Relaxed structures from a DFT study of Cr on Hf's site in free-standing monolayer 1T-HfS2

They can include metastable forms and reference structures, such as a clean host or a free molecule. Learned potentials proposed many of the starting structures, and made any amorphous part.

A slab (CrHf35S72, charge -1, net moment 3 μB), relaxed in rev-vdW-DF2:
108
Lattice="21.7761 0 0 -10.888 18.8586 0 0 0 19" pbc="T T F"
S 5.422 1.032 8.043
S 9.069 1.036 8.046
S 12.71 1.036 8.049
S 16.354 1.033 8.048
S 3.605 4.179 8.043
S 7.254 4.188 8.029
S 10.889 4.187 8.032
S 14.524 4.187 8.034
S 18.17 4.18 8.048
S 5.432 7.336 8.046
S 9.07 7.337 8.032
S 12.708 7.336 8.034
S 7.252 10.488 8.049
S 10.889 10.484 8.034
S 9.072 13.646 8.047
S 12.705 13.646 8.047
S 1.73 0.999 8.072
S 20.044 1 8.075
S -0.001 4.187 8.053
S -1.804 7.331 8.069
S 1.803 7.331 8.066
S 16.345 7.335 8.051
S -3.622 10.481 8.068
S 0 10.477 8.076
S 3.622 10.482 8.066
S 14.525 10.488 8.05
S -5.441 13.63 8.068
S -1.814 13.619 8.076
S 1.815 13.62 8.077
S 5.441 13.632 8.069
S -7.262 16.764 8.053
S -3.637 16.754 8.066
S 0.001 16.754 8.066
S 3.638 16.755 8.069
S 7.262 16.765 8.055
S 10.888 16.859 8.074
Cr 0 0 9.501
Hf 3.538 0 9.499
Hf 7.225 0 9.498
Hf 10.888 0 9.5
Hf 14.55 0 9.504
Hf 18.235 0.001 9.502
Hf -1.77 3.064 9.502
Hf 1.769 3.065 9.499
Hf 5.417 3.127 9.465
Hf 9.065 3.137 9.477
Hf 12.71 3.137 9.48
Hf 16.357 3.129 9.472
Hf -3.612 6.258 9.503
Hf 0 6.255 9.532
Hf 3.613 6.258 9.497
Hf 7.249 6.282 9.477
Hf 10.888 6.286 9.475
Hf 14.527 6.283 9.482
Hf -5.444 9.429 9.503
Hf -1.816 9.419 9.524
Hf 1.816 9.419 9.522
Hf 5.444 9.429 9.5
Hf 9.072 9.439 9.48
Hf 12.704 9.441 9.481
Hf -7.274 12.601 9.503
Hf -3.639 12.577 9.524
Hf 0 12.572 9.527
Hf 3.639 12.576 9.523
Hf 7.276 12.601 9.501
Hf 10.888 12.603 9.471
Hf -5.472 15.732 9.531
Hf -1.824 15.721 9.522
Hf 1.822 15.721 9.523
Hf 5.468 15.73 9.534
Hf 9.116 15.795 9.502
Hf 12.656 15.792 9.501
S 0.001 2 10.928
S 3.627 2.094 10.945
S 7.25 2.103 10.931
S 10.887 2.104 10.935
S 14.525 2.104 10.936
S 18.15 2.094 10.949
S 5.447 5.227 10.93
S 9.073 5.238 10.924
S 12.702 5.238 10.927
S 16.329 5.227 10.937
S 7.266 8.376 10.935
S 10.888 8.381 10.927
S 14.51 8.377 10.938
S 9.084 11.527 10.935
S 12.692 11.528 10.936
S 10.888 14.671 10.949
S -9.156 17.859 10.927
S 9.156 17.86 10.929
S -1.816 5.212 10.956
S 1.818 5.212 10.953
S -3.636 8.371 10.955
S 0.001 8.374 10.97
S 3.637 8.37 10.951
S -5.457 11.524 10.955
S -1.818 11.522 10.97
S 1.819 11.522 10.97
S 5.457 11.523 10.953
S -7.282 14.68 10.956
S -3.635 14.672 10.969
S 0 14.673 10.97
S 3.635 14.671 10.971
S 7.284 14.679 10.956
S -5.466 17.827 10.953
S -1.821 17.823 10.951
S 1.82 17.823 10.954
S 5.466 17.826 10.957

A slab (CrHf63S128, charge -1, net moment 3 μB), relaxed in r2SCAN+rVV10:
192
Lattice="29.0665 0 0 -14.5333 25.1724 0 0 0 19" pbc="T T F"
S 10.895 4.189 8.047
S 14.532 4.189 8.043
S 18.17 4.19 8.042
S 21.807 4.192 8.042
S 9.076 7.341 8.047
S 12.713 7.34 8.038
S 16.352 7.34 8.036
S 19.99 7.342 8.042
S 10.894 10.49 8.043
S 14.533 10.491 8.036
S 18.172 10.491 8.041
S 12.713 13.641 8.042
S 16.353 13.641 8.042
S 14.534 16.789 8.042
S 1.746 1.008 8.087
S 5.431 1.038 8.062
S 9.074 1.039 8.063
S 12.713 1.04 8.06
S 16.351 1.04 8.056
S 19.991 1.04 8.055
S 23.637 1.037 8.053
S 27.323 1.008 8.084
S 0.002 4.193 8.066
S 3.614 4.184 8.062
S 7.26 4.191 8.051
S 25.455 4.185 8.056
S -1.806 7.337 8.077
S 1.808 7.337 8.079
S 5.437 7.339 8.064
S 23.63 7.34 8.058
S -3.624 10.489 8.076
S 0.001 10.487 8.086
S 3.625 10.488 8.078
S 7.257 10.49 8.06
S 21.81 10.491 8.058
S -5.443 13.639 8.077
S -1.814 13.636 8.089
S 1.814 13.636 8.089
S 5.443 13.638 8.075
S 9.076 13.64 8.057
S 19.991 13.642 8.058
S -7.261 16.789 8.076
S -3.631 16.783 8.089
S -0.001 16.781 8.092
S 3.63 16.782 8.086
S 7.261 16.787 8.071
S 10.896 16.793 8.055
S 18.171 16.794 8.058
S -9.082 19.939 8.077
S -5.45 19.929 8.086
S -1.818 19.925 8.089
S 1.815 19.925 8.086
S 5.45 19.928 8.079
S 9.082 19.938 8.07
S 12.717 19.951 8.053
S 16.351 19.952 8.056
S -10.901 23.077 8.066
S -7.275 23.069 8.079
S -3.637 23.068 8.078
S -0.001 23.067 8.075
S 3.636 23.067 8.071
S 7.275 23.069 8.07
S 10.903 23.076 8.059
S 14.535 23.159 8.084
Cr 0 0 9.5
Hf 3.546 0 9.504
Hf 7.228 0 9.505
Hf 10.885 0 9.503
Hf 14.533 0 9.5
Hf 18.181 0 9.496
Hf 21.838 0 9.495
Hf 25.518 0.001 9.496
Hf -1.774 3.071 9.5
Hf 1.773 3.072 9.504
Hf 5.42 3.129 9.479
Hf 9.066 3.139 9.487
Hf 12.711 3.144 9.483
Hf 16.355 3.144 9.48
Hf 19.999 3.139 9.479
Hf 23.645 3.131 9.47
Hf -3.614 6.26 9.5
Hf 0 6.259 9.53
Hf 3.615 6.26 9.505
Hf 7.252 6.282 9.487
Hf 10.893 6.289 9.477
Hf 14.533 6.291 9.472
Hf 18.174 6.289 9.473
Hf 21.814 6.283 9.48
Hf -5.442 9.427 9.5
Hf -1.815 9.422 9.52
Hf 1.815 9.421 9.521
Hf 5.443 9.427 9.504
Hf 9.078 9.436 9.484
Hf 12.715 9.441 9.472
Hf 16.351 9.441 9.47
Hf 19.988 9.437 9.481
Hf -7.267 12.586 9.5
Hf -3.633 12.58 9.52
Hf 0 12.578 9.528
Hf 3.633 12.58 9.519
Hf 7.267 12.586 9.5
Hf 10.9 12.592 9.48
Hf 14.533 12.595 9.473
Hf 18.166 12.592 9.48
Hf -9.091 15.746 9.5
Hf -5.455 15.736 9.52
Hf -1.818 15.732 9.53
Hf 1.818 15.732 9.528
Hf 5.455 15.736 9.516
Hf 9.091 15.746 9.496
Hf 12.719 15.751 9.479
Hf 16.348 15.751 9.48
Hf -10.918 18.913 9.5
Hf -7.281 18.89 9.52
Hf -3.641 18.884 9.527
Hf 0 18.881 9.528
Hf 3.641 18.883 9.522
Hf 7.282 18.89 9.512
Hf 10.92 18.912 9.494
Hf 14.533 18.914 9.47
Hf -9.114 22.043 9.529
Hf -5.467 22.033 9.521
Hf -1.822 22.028 9.519
Hf 1.822 22.028 9.516
Hf 5.466 22.033 9.512
Hf 9.112 22.042 9.52
Hf -12.761 22.1 9.499
Hf 12.758 22.102 9.496
S -0.001 2.014 10.916
S 3.63 2.096 10.941
S 7.258 2.103 10.93
S 10.898 2.105 10.928
S 14.534 2.105 10.924
S 18.171 2.105 10.922
S 21.809 2.103 10.92
S 25.434 2.095 10.934
S -1.818 5.22 10.944
S 1.816 5.221 10.947
S 5.451 5.234 10.93
S 9.083 5.244 10.92
S 12.718 5.248 10.914
S 16.351 5.247 10.911
S 19.984 5.243 10.914
S 23.615 5.233 10.923
S -3.638 8.378 10.942
S 3.637 8.379 10.945
S 7.272 8.385 10.928
S 10.903 8.39 10.914
S 14.534 8.391 10.908
S 18.164 8.389 10.911
S 21.795 8.383 10.924
S -5.457 11.53 10.942
S 5.457 11.532 10.943
S 9.091 11.535 10.924
S 12.72 11.537 10.911
S 16.347 11.536 10.911
S 19.976 11.533 10.924
S -7.276 14.681 10.942
S 7.276 14.683 10.939
S 10.908 14.684 10.922
S 14.533 14.685 10.914
S 18.158 14.683 10.924
S -9.097 17.833 10.942
S 9.096 17.834 10.936
S 12.725 17.835 10.92
S 16.339 17.835 10.923
S -10.921 20.988 10.944
S 7.274 20.981 10.949
S 10.92 20.988 10.937
S 14.532 20.979 10.934
S -9.104 24.135 10.947
S -5.458 24.133 10.945
S -1.818 24.132 10.943
S 1.821 24.132 10.939
S 5.459 24.133 10.936
S 9.102 24.135 10.937
S -12.791 24.164 10.916
S 12.787 24.165 10.912
S -0.001 8.383 10.957
S -1.82 11.531 10.958
S 1.82 11.532 10.958
S -3.639 14.681 10.959
S 0.001 14.682 10.964
S 3.639 14.682 10.957
S -5.457 17.831 10.958
S -1.818 17.832 10.964
S 1.82 17.833 10.962
S 5.458 17.832 10.952
S -7.273 20.98 10.957
S -3.636 20.983 10.958
S 0.001 20.983 10.957
S 3.638 20.983 10.952
